Relaxed point defects in Bi4Ti9O18 (Pmmm)

Each is one defect in a periodic cell, named by the atoms that it adds and removes. Nearby atoms may have rearranged, and its site needn't be the most stable one. Unless it was free, the lattice is the bulk crystal's, which may come from another functional.

One O vacancy (Bi32O143Ti72, net moment 2.1 μB), relaxed in r2SCAN:
247
Lattice="5.9932 -6.4676 0 -5.9932 -6.4676 0 0 0 -43.9142" pbc="T T T"
O 0 -10.961 -43.888
Ti -1.496 -9.702 -43.882
Ti 1.496 -9.702 -43.882
O -2.998 -8.445 -43.905
O 0 -8.446 -43.895
O 2.998 -8.445 -43.905
O -3 -4.494 -43.894
O 0 -4.494 -43.889
O 3 -4.494 -43.894
O 0 -1.977 -43.904
Ti 0 -6.466 -43.836
O -4.494 -6.474 -42.632
O -1.502 -6.477 -42.636
O 1.502 -6.477 -42.636
O 4.494 -6.474 -42.632
O -1.502 -9.683 -41.913
O 1.502 -9.683 -41.913
O -1.508 -3.225 -41.935
O 1.508 -3.225 -41.935
O 0 -11.651 -40.706
Ti -4.496 -6.466 -40.742
Ti 4.496 -6.466 -40.742
O -2.994 -5.191 -40.667
O 0 -5.199 -40.669
O 2.994 -5.191 -40.667
Ti -2.999 -3.247 -40.714
Ti 0 -3.243 -40.727
Ti 2.999 -3.247 -40.714
Ti 0 -9.718 -40.644
O -3.012 -7.732 -40.632
O 0 -7.732 -40.647
O 3.012 -7.732 -40.632
Ti -1.498 -6.478 -40.601
Ti 1.498 -6.478 -40.601
O 0 -1.262 -40.648
O -1.481 -9.712 -39.367
O 1.481 -9.712 -39.367
O -1.481 -3.247 -39.421
O 1.481 -3.247 -39.421
O -1.515 -6.475 -38.689
O 1.515 -6.475 -38.689
O -4.557 -6.337 -38.679
O 4.557 -6.337 -38.679
Ti -1.715 -9.371 -37.498
Ti 1.715 -9.371 -37.498
O -3.147 -8.321 -37.466
O 3.147 -8.321 -37.466
O -3.034 -4.405 -37.464
O 3.034 -4.405 -37.464
Ti -1.447 -3.316 -37.541
Ti 1.447 -3.316 -37.541
Ti 0 -0.211 -37.453
O 0 -8.513 -37.448
Ti -3.072 -6.297 -37.395
Ti 3.072 -6.297 -37.395
O 0 -4.568 -37.432
O 0 -2.001 -37.443
Ti 0 -6.502 -37.339
O -1.52 -6.473 -36.187
O 1.52 -6.473 -36.187
O -4.55 -6.343 -36.189
O 4.55 -6.343 -36.189
O -1.488 -9.734 -35.596
O 1.488 -9.734 -35.596
O -1.486 -3.243 -35.503
O 1.486 -3.243 -35.503
Ti 0 -3.243 -34.361
Ti -2.956 -9.707 -34.339
Ti 0 -9.701 -34.312
Ti 2.956 -9.707 -34.339
O -3.002 -7.745 -34.235
O 0 -7.741 -34.222
O 3.002 -7.745 -34.235
O -2.998 -5.185 -34.192
O 0 -5.191 -34.199
O 2.998 -5.185 -34.192
O 0 -1.273 -34.228
O 0 -11.653 -34.149
Ti -4.504 -6.467 -34.081
Ti -1.501 -6.471 -34.085
Ti 1.501 -6.471 -34.085
Ti 4.504 -6.467 -34.081
O -1.514 -9.68 -32.945
O 1.514 -9.68 -32.945
O -1.496 -3.222 -32.948
O 1.496 -3.222 -32.948
O -4.494 -6.492 -32.222
O -1.5 -6.492 -32.226
O 1.5 -6.492 -32.226
O 4.494 -6.492 -32.222
Ti -1.499 -9.704 -31.159
Ti 1.499 -9.704 -31.159
Ti -1.493 -3.238 -31.176
Ti 1.493 -3.238 -31.176
O 0 -10.93 -30.83
O -2.996 -8.496 -30.798
O 0 -8.491 -30.802
O 2.996 -8.496 -30.798
Ti -2.997 -6.477 -30.83
Ti 0 -6.474 -30.753
Ti 2.997 -6.477 -30.83
O -2.997 -4.467 -30.848
O 0 -4.464 -30.831
O 2.997 -4.467 -30.848
O 0 -2.022 -30.805
Ti 0 -0.008 -30.751
O -4.479 -6.465 -29.696
O -1.513 -6.465 -29.698
O 1.513 -6.465 -29.698
O 4.479 -6.465 -29.696
Bi -2.997 -4.388 -27.464
Bi 2.997 -4.388 -27.464
Bi -2.997 -7.388 -27.227
Bi 2.997 -7.388 -27.227
Bi 0 -10.557 -26.538
Bi 0 -4.089 -26.537
Bi 0 -7.552 -26.314
Bi 0 -1.084 -26.313
Bi -2.997 -4.169 -24.376
Bi 2.997 -4.169 -24.376
Bi -2.996 -7.614 -24.133
Bi 2.996 -7.614 -24.133
Bi 0 -10.809 -23.363
Bi 0 -4.342 -23.364
Bi 0 -7.371 -23.165
Bi 0 -0.903 -23.165
Bi -2.996 -5.591 -20.758
Bi 2.996 -5.591 -20.758
Bi -2.996 -8.62 -20.56
Bi 2.996 -8.62 -20.56
Bi 0 -11.815 -19.792
Bi 0 -5.348 -19.789
Bi 0 -8.792 -19.546
Bi 0 -2.325 -19.546
Bi -2.996 -5.41 -17.61
Bi 2.996 -5.41 -17.61
Bi -2.997 -8.873 -17.385
Bi 2.997 -8.873 -17.385
Bi 0 -12.04 -16.697
Bi 0 -5.573 -16.694
Bi 0 -8.573 -16.458
Bi 0 -2.105 -16.458
O -4.511 -6.48 -14.229
O -1.481 -6.48 -14.227
O 1.481 -6.48 -14.227
O 4.511 -6.48 -14.229
Ti -2.995 -6.474 -13.173
Ti 2.995 -6.474 -13.173
O 0 -10.921 -13.118
O -2.996 -8.488 -13.111
O 0 -8.484 -13.084
O 2.996 -8.488 -13.111
Ti 0 -6.472 -13.09
O -2.997 -4.459 -13.12
O 0 -4.454 -13.117
O 2.997 -4.459 -13.12
O 0 -2.017 -13.085
Ti 0 -0.004 -13.096
Ti -1.502 -9.71 -12.76
Ti 1.502 -9.71 -12.76
Ti -1.502 -3.242 -12.761
Ti 1.502 -3.242 -12.761
O -4.492 -6.467 -11.703
O -1.502 -6.467 -11.702
O 1.502 -6.467 -11.702
O 4.492 -6.467 -11.703
O -1.502 -9.715 -10.982
O 1.502 -9.715 -10.982
O -1.502 -3.247 -10.982
O 1.502 -3.247 -10.982
Ti -4.492 -6.477 -9.843
Ti -1.498 -6.477 -9.837
Ti 1.498 -6.477 -9.837
Ti 4.492 -6.477 -9.843
O 0 -11.662 -9.725
O -2.997 -7.757 -9.727
O 0 -7.757 -9.73
O 2.997 -7.757 -9.727
O -2.997 -5.195 -9.72
O 0 -5.195 -9.724
O 2.997 -5.195 -9.72
O 0 -1.29 -9.731
Ti 0 -9.714 -9.576
Ti -2.997 -3.245 -9.574
Ti 0 -3.242 -9.579
Ti 2.997 -3.245 -9.574
O -1.497 -9.708 -8.436
O 1.497 -9.708 -8.436
O -1.497 -3.24 -8.437
O 1.497 -3.24 -8.437
O -4.495 -6.475 -7.74
O -1.497 -6.475 -7.736
O 1.497 -6.475 -7.736
O 4.495 -6.475 -7.74
Ti 0 -0.007 -6.558
O 0 -10.964 -6.465
O -2.997 -8.452 -6.466
O 0 -8.453 -6.462
O 2.997 -8.452 -6.466
Ti -2.979 -6.474 -6.537
Ti 0 -6.473 -6.502
Ti 2.979 -6.474 -6.537
O -2.997 -4.496 -6.466
O 0 -4.495 -6.463
O 2.997 -4.496 -6.466
O 0 -1.984 -6.467
Ti -1.497 -9.709 -6.358
Ti 1.497 -9.709 -6.358
Ti -1.499 -3.239 -6.363
Ti 1.499 -3.239 -6.363
O -4.496 -6.474 -5.203
O -1.499 -6.474 -5.202
O 1.499 -6.474 -5.202
O 4.496 -6.474 -5.203
O -1.498 -9.706 -4.474
O 1.498 -9.706 -4.474
O -1.499 -3.239 -4.478
O 1.499 -3.239 -4.478
Ti -4.488 -6.47 -3.312
Ti -1.491 -6.47 -3.253
Ti 1.491 -6.47 -3.253
Ti 4.488 -6.47 -3.312
O 0 -11.669 -3.227
Ti -2.991 -9.703 -3.178
Ti 0 -9.715 -3.166
Ti 2.991 -9.703 -3.178
O -2.997 -7.742 -3.224
O 0 -7.741 -3.221
O 2.997 -7.742 -3.224
O -2.997 -5.202 -3.227
O 0 -5.204 -3.228
O 2.997 -5.202 -3.227
Ti 0 -3.224 -3.191
O 0 -1.276 -3.227
O -1.497 -3.241 -1.954
O 1.497 -3.241 -1.954
O -1.498 -9.707 -1.947
O 1.498 -9.707 -1.947
O -4.497 -6.467 -1.252
O -1.5 -6.467 -1.252
O 1.5 -6.467 -1.252
O 4.497 -6.467 -1.252
Ti 0 -0.003 -0.07
Ti -2.971 -6.468 -0.029
Ti 2.971 -6.468 -0.029
Ti -1.501 -3.233 0
Ti 1.501 -3.233 0
